Relaxed structures: Fd-3m CoAl2O4(100) on Pm-3m BaSnO3(100)

1 cell of CoAl2O4(100) on 2 of BaSnO3(100), with [01-1] along [011]; the film is strained by +2.2% and +2.2% in the plane and −2.1% along its normal. The learned potential PET-MAD placed the film on the substrate, for up to three pairs of terminations. DFT then relaxed up to 6 Å on each side of the interface, with the rest of the substrate held and the rest of the film rigid, and the same atoms of each slab alone.

The interface (18 Al, 10 Ba, 9 Co, 66 O and 10 Sn atoms), relaxed in r2SCAN+rVV10:
113
Lattice="4.1233 4.1233 0 -4.1233 4.1233 0 0 0 51.84" pbc="T T F"
O 2.059 2.06 6.793
O 2.059 6.183 6.793
Ba -4.122 4.122 6.917
Ba 0.001 4.122 6.917
Sn -2.063 6.183 8.832
Sn 2.061 6.183 8.832
O 0 2.06 8.853
O -2.061 4.122 8.854
O 2.062 4.122 8.854
O 0 6.183 8.853
O -2.063 2.062 10.903
O 2.061 2.062 10.903
Ba -0.003 4.12 10.932
Ba 4.121 4.12 10.932
Sn -2.062 2.062 12.966
O 0 2.062 12.966
Sn 2.062 2.062 12.966
O -2.062 4.123 12.966
O 2.062 4.123 12.966
O 0 6.185 12.966
Ba 0 0 15.028
O -2.062 2.062 15.028
O 2.062 2.062 15.028
Ba 0 4.123 15.028
Sn -2.062 2.062 17.089
O 0 2.062 17.089
Sn 2.062 2.062 17.089
O -2.062 4.123 17.089
O 2.062 4.123 17.089
O 0 6.185 17.089
Ba 0 0 19.151
O -2.062 2.062 19.151
O 2.062 2.062 19.151
Ba 0 4.123 19.151
O -2.068 4.124 21.128
O 0.003 6.183 21.111
Sn -2.068 2.084 21.198
Sn -2.054 6.167 21.237
O -0.004 2.061 21.282
O 2.063 4.13 21.276
Ba 0.034 4.183 23.178
Ba -0.041 8.197 23.212
O -1.835 6.02 23.324
O 1.835 6.389 23.284
O 0.035 2.034 24.677
O 1.97 4.152 24.99
Sn -1.834 2.089 25.252
Sn 1.906 2.115 25.445
O -0.223 5.814 25.837
O -2.326 4.041 25.904
Al 0.64 4.684 26.927
O 0.746 2.913 27.016
O 2.172 5.598 27.128
Co -2.546 3.716 27.874
O 0.57 4.781 28.755
O 0.515 0.92 28.913
Al 0.71 2.857 28.89
O 2.539 3.179 28.903
Al 2.671 5.009 28.892
O -1.297 2.824 29.047
Co -0.468 6.059 29.843
O 0.512 2.738 30.779
O 2.814 5.136 30.778
Al 0.622 0.832 30.866
Al -1.418 2.929 30.884
O -1.567 4.848 30.96
O 0.747 7.168 30.952
Co 1.659 3.941 31.834
O -1.579 3.034 32.751
O -3.359 4.853 32.75
Al -1.438 4.974 32.841
Al 0.623 7.035 32.839
O 0.484 5.095 32.932
O -1.298 6.915 32.931
Co -0.408 1.881 33.827
O -1.318 5.115 34.725
O 0.502 6.895 34.723
Al 2.685 2.912 34.815
Al 0.623 4.974 34.815
O 0.744 3.053 34.904
O 2.564 4.833 34.906
Co -2.471 3.943 35.802
O 2.544 3.034 36.699
O 0.764 4.853 36.699
Al 0.623 2.912 36.788
Al 2.685 4.974 36.789
O 0.484 0.972 36.88
O -1.298 2.792 36.88
Co -0.408 6.004 37.776
O 0.503 2.772 38.672
O 2.805 5.115 38.673
Al 0.624 0.85 38.764
Al -1.438 2.912 38.764
O -1.56 4.833 38.854
O 0.744 7.176 38.852
Co 1.596 3.998 39.741
O -3.36 4.857 40.647
O -1.57 3.045 40.66
Al -1.433 4.957 40.732
O -1.335 6.886 40.706
Al 0.622 7.03 40.731
O 0.463 5.123 40.877
Co -0.311 1.993 41.722
Al 2.598 2.976 42.483
O 0.393 6.987 42.587
O 2.669 4.829 42.731
O -1.393 5.164 42.714
O 0.817 3.161 42.779
Al 0.568 5.031 42.898
Co -2.876 4.293 43.684
Al 2.72 5.151 44.502
O 1.056 5.4 44.614
O 0.142 0.719 45.059

The strained slab of Fd-3m CoAl2O4(100) alone (18 Al, 9 Co and 36 O atoms), relaxed in r2SCAN+rVV10:
63
Lattice="4.1233 4.1233 0 -4.1233 4.1233 0 0 0 32" pbc="T T F"
O 0.735 6.551 6.776
O 0.228 3.323 7.18
Al 0.404 4.991 7.303
Co -2.844 3.545 8.117
Al 0.546 2.852 8.903
O 2.411 3.114 9.031
O 0.4 0.907 9.101
O 0.744 4.937 9.074
O -1.421 2.695 9.202
Al 2.599 4.892 9.321
Co -0.524 6.114 10.052
O 0.438 2.759 10.917
Al 0.616 0.869 11.069
Al -1.459 2.925 11.068
O -1.595 4.857 11.137
O 2.81 5.097 11.096
O 0.724 7.188 11.153
Co 1.577 3.892 12.053
O -1.6 3.044 12.948
O -3.379 4.864 12.948
Al -1.459 4.984 13.039
Al 0.603 7.045 13.037
O 0.463 5.106 13.13
O -1.318 6.926 13.129
Co -0.428 1.891 14.025
O -1.338 5.125 14.922
O 0.482 6.905 14.921
Al 2.665 2.922 15.013
Al 0.603 4.984 15.013
O 0.724 3.063 15.102
O 2.543 4.843 15.104
Co -2.491 3.953 16
O 2.524 3.044 16.897
O 0.744 4.864 16.897
Al 0.602 2.922 16.986
Al 2.664 4.984 16.987
O 0.463 0.982 17.078
O -1.318 2.802 17.078
Co -0.428 6.014 17.974
O 0.482 2.782 18.869
O 2.785 5.125 18.871
Al 0.603 0.861 18.962
Al -1.459 2.922 18.962
O -1.58 4.843 19.052
O 0.724 7.186 19.05
Co 1.576 4.008 19.939
O 0.743 0.744 20.845
O 2.768 2.774 20.904
O -1.59 3.055 20.858
Al -1.453 4.967 20.93
Al 0.601 7.04 20.929
O 0.443 5.134 21.075
Co -0.331 2.003 21.92
Al 2.577 2.986 22.681
O 0.372 6.997 22.785
O 2.649 4.839 22.929
O -1.413 5.175 22.912
O 0.796 3.171 22.977
Al 0.548 5.042 23.096
Co -2.897 4.303 23.882
Al 2.699 5.161 24.7
O 1.035 5.41 24.811
O 0.122 0.729 25.256

The interface (18 Al, 10 Ba, 9 Co, 66 O and 10 Sn atoms), relaxed in r2SCAN+rVV10:
113
Lattice="4.1233 4.1233 0 -4.1233 4.1233 0 0 0 51.84" pbc="T T F"
O 2.059 2.06 6.762
O 2.059 6.183 6.762
Ba -4.122 4.122 6.886
Ba 0.001 4.122 6.886
O 0 2.06 8.822
O -2.061 4.122 8.823
O 2.062 4.122 8.823
Sn -2.063 6.183 8.801
O 0 6.183 8.822
Sn 2.061 6.183 8.801
O -2.063 2.062 10.872
O 2.061 2.062 10.872
Ba -0.003 4.12 10.901
Ba 4.121 4.12 10.901
Sn -2.062 2.062 12.935
O 0 2.062 12.935
Sn 2.062 2.062 12.935
O -2.062 4.123 12.935
O 2.062 4.123 12.935
O 0 6.185 12.935
Ba 0 0 14.997
O -2.062 2.062 14.997
O 2.062 2.062 14.997
Ba 0 4.123 14.997
Sn -2.062 2.062 17.058
O 0 2.062 17.058
Sn 2.062 2.062 17.058
O -2.062 4.123 17.058
O 2.062 4.123 17.058
O 0 6.185 17.058
Ba 0 0 19.12
O -2.062 2.062 19.12
O 2.062 2.062 19.12
Ba 0 4.123 19.12
O 0.002 6.171 21.064
O -2.071 4.125 21.175
O 2.083 4.128 21.195
Sn -2.045 6.179 21.168
Sn 2.044 6.194 21.197
O 0 2.078 21.266
Ba 0.038 4.12 23.211
Ba 4.083 4.104 23.199
O -1.81 6.177 23.228
O 1.811 6.231 23.297
O 0.002 1.994 24.801
Sn 1.94 1.982 25.218
O -1.643 4.197 25.329
O 2.026 4.154 25.299
Sn -2.015 2.196 25.37
O 0.096 6.883 25.842
Al 3.052 3.858 26.864
O -1.178 1.521 27.133
O 1.984 2.384 27.204
Co 0.121 2.56 28.043
O 3.38 3.609 28.768
O -1.145 3.807 29.001
Al -1.061 5.78 28.951
O 0.796 5.902 28.973
O 1.154 1.37 29.205
Al -3.058 3.569 29.195
Co 2.09 4.765 29.837
O -1.139 5.611 30.881
Al 1.074 1.603 31.011
O 0.972 3.561 31.038
Al -0.939 3.691 30.966
O -2.867 3.77 30.996
O -0.853 1.747 31.059
Co 0.027 6.73 31.979
O 0.953 1.745 32.862
O -0.827 3.565 32.862
Al -0.968 1.623 32.951
Al 1.094 3.685 32.952
O 3.016 3.807 33.043
O 1.234 5.627 33.043
Co -1.999 4.716 33.939
O -1.089 1.483 34.835
O 1.214 3.826 34.836
Al 3.156 3.685 34.927
Al 1.094 5.747 34.927
O -3.151 3.545 35.017
O -0.847 5.888 35.015
Co 0.062 2.654 35.913
O 3.297 3.565 36.81
O 0.953 5.868 36.81
Al -3.03 3.685 36.901
Al -0.968 5.747 36.899
O 1.234 1.504 36.991
O -1.107 3.807 36.992
Co 2.124 4.716 37.887
O -2.909 3.826 38.785
O -1.089 5.607 38.783
Al 1.094 1.623 38.875
Al -0.968 3.685 38.875
O -0.847 1.765 38.964
O 0.973 3.545 38.966
Co 0.054 6.784 39.822
O 0.968 1.746 40.773
O -0.838 3.56 40.767
Al -0.972 1.637 40.853
Al 1.094 3.665 40.859
O 3.036 3.837 40.888
O 1.212 5.608 40.87
Co -1.916 4.782 41.837
O -1.165 1.484 42.727
Al 3.164 3.703 42.737
Al 1.035 5.734 42.698
O 1.242 3.826 42.779
O -0.782 6.003 42.85
O -3.122 3.524 43.017
Co -0.002 2.635 44.12
Al -2.483 4.313 44.56
O -0.92 3.978 44.952
O 0.362 1.1 45.08

The strained slab of Fd-3m CoAl2O4(100) alone (18 Al, 9 Co and 36 O atoms), relaxed in r2SCAN+rVV10:
63
Lattice="4.1233 4.1233 0 -4.1233 4.1233 0 0 0 32" pbc="T T F"
O -0.896 1.339 6.85
O 2.17 2.398 7.323
Al 2.75 3.995 7.478
Co 0.176 2.401 7.93
Al -1.103 5.752 8.995
O 0.784 5.923 8.965
O 3.331 3.662 9.14
O -1.139 3.76 9.08
O 1.143 1.352 9.302
Al -3.044 3.575 9.317
Co 2.001 4.849 10.092
O -1.124 5.589 10.967
Al 1.085 1.593 11.118
O -2.853 3.749 11.114
Al -0.935 3.685 11.068
O -0.847 1.754 11.19
O 0.965 3.556 11.164
Co 0.015 6.721 12.093
O 0.954 1.745 12.982
O -0.825 3.564 12.981
Al -0.967 1.623 13.07
Al 1.095 3.685 13.072
O 3.017 3.807 13.163
O 1.236 5.627 13.162
Co -1.998 4.715 14.058
O -1.087 1.483 14.954
Al 3.157 3.685 15.046
O 1.215 3.826 14.956
Al 1.095 5.746 15.046
O -3.15 3.544 15.137
O -0.846 5.887 15.135
Co 0.063 2.654 16.033
O 3.298 3.564 16.93
O 0.954 5.868 16.93
Al -3.029 3.685 17.02
Al -0.967 5.746 17.019
O 1.236 1.503 17.111
O -1.106 3.807 17.111
Co 2.125 4.715 18.007
O -2.908 3.826 18.904
O -1.087 5.606 18.903
Al 1.095 1.623 18.995
Al -0.966 3.685 18.995
O -0.846 1.764 19.083
O 0.974 3.544 19.085
Co 0.055 6.784 19.941
O 0.969 1.745 20.893
O -0.836 3.56 20.886
Al -0.971 1.637 20.973
Al 1.095 3.665 20.979
O 3.037 3.836 21.008
O 1.213 5.607 20.989
Co -1.915 4.781 21.957
O -1.164 1.484 22.846
Al 1.036 5.734 22.818
Al 3.165 3.703 22.857
O 1.244 3.825 22.898
O -0.781 6.003 22.969
O -3.12 3.523 23.136
Co -0.001 2.635 24.239
Al -2.482 4.312 24.679
O -0.919 3.977 25.071
O 0.363 1.1 25.2

The interface (18 Al, 10 Ba, 9 Co, 66 O and 10 Sn atoms), relaxed in r2SCAN+rVV10:
113
Lattice="4.1233 4.1233 0 -4.1233 4.1233 0 0 0 51.84" pbc="T T F"
O -0.001 2.059 6.708
Sn 2.06 2.06 6.726
O -2.059 4.122 6.708
O 2.064 4.122 6.708
O -0.001 6.182 6.708
Sn 2.06 6.184 6.726
Ba -0.002 4.12 8.699
Ba -0.002 8.243 8.699
O -2.062 6.184 8.753
O 2.062 6.184 8.753
O 0.001 2.061 10.809
O -2.059 4.122 10.809
O 2.064 4.122 10.809
Sn -2.061 6.183 10.815
O 0.001 6.184 10.809
Sn 2.062 6.183 10.815
Ba 0 0 12.869
O -2.062 2.062 12.869
O 2.062 2.062 12.869
Ba 0 4.123 12.869
Sn -2.062 2.062 14.931
O 0 2.062 14.931
Sn 2.062 2.062 14.931
O -2.062 4.123 14.931
O 2.062 4.123 14.931
O 0 6.185 14.931
Ba 0 0 16.992
O -2.062 2.062 16.992
O 2.062 2.062 16.992
Ba 0 4.123 16.992
Sn -2.062 2.062 19.054
O 0 2.062 19.054
Sn 2.062 2.062 19.054
O -2.062 4.123 19.054
O 2.062 4.123 19.054
O 0 6.185 19.054
Ba -0.004 0.004 21.091
O -2.006 2.01 21.14
O 2.007 2.116 21.092
Ba 0.006 4.117 21.097
O -2.058 4.151 23.044
O -0.025 6.17 23.041
Sn -2.039 6.165 23.146
Sn -2.08 2.083 23.204
O 0.039 2.068 23.279
O 2.07 4.087 23.276
Ba -0.013 0.016 25.121
Ba 0.027 4.104 25.18
O 1.884 6.361 25.167
O -1.799 5.93 25.393
Al 1.81 2.316 26.998
O 0.156 1.962 27.051
O 2.153 3.973 27.055
Co -0.973 0.974 28.112
O -1.744 5.87 28.718
O -3.838 3.839 29.138
O -0.097 4.222 29.115
O -2.128 2.131 29.195
Al -1.907 4.016 29.215
Al 0.111 6.031 29.215
Co 1.143 2.983 29.862
O -2.116 3.906 31.029
Al -4.038 4.038 31.038
O 0.221 6.241 31.03
O -0.011 1.837 31.106
Al -1.945 1.951 31.064
O 2.286 4.14 31.105
Co -0.925 5.051 32.072
O -1.815 1.838 32.926
O 4.088 4.141 32.927
Al 0.106 1.958 33.017
Al 2.167 4.02 33.016
O 2.028 2.08 33.108
O 0.246 3.9 33.108
Co -2.987 2.989 34.004
O 0.226 2.099 34.901
O 2.047 3.879 34.899
Al 0.106 4.02 34.991
Al -1.956 6.081 34.992
O -1.835 4.161 35.08
O -0.015 5.941 35.082
Co -0.926 0.927 35.978
O -0.035 4.141 36.875
O -1.815 5.961 36.875
Al -1.956 4.02 36.964
Al 0.106 6.081 36.966
O -3.877 3.9 37.056
O 2.028 6.203 37.056
Co 1.136 2.989 37.952
O -2.077 3.879 38.848
O 0.226 6.222 38.849
Al -1.956 1.958 38.94
Al -4.018 4.02 38.94
O -0.016 1.818 39.031
O 2.288 4.161 39.029
Co -0.934 5.057 39.887
O -1.826 1.833 40.831
O 4.103 4.142 40.838
Al 0.106 1.938 40.924
O 0.224 3.88 40.935
Al 2.163 4.034 40.918
O 2.048 2.11 40.953
Co -2.904 3.054 41.902
O 0.254 2.098 42.843
O 1.97 3.88 42.792
Al 0.047 4.007 42.763
Al -1.948 6.099 42.802
O -1.77 4.276 42.914
O 0.014 5.92 43.081
Co 3.133 5.031 44.185
Al 0.652 6.709 44.624
O -1.909 2.25 45.016
O -0.626 7.619 45.145
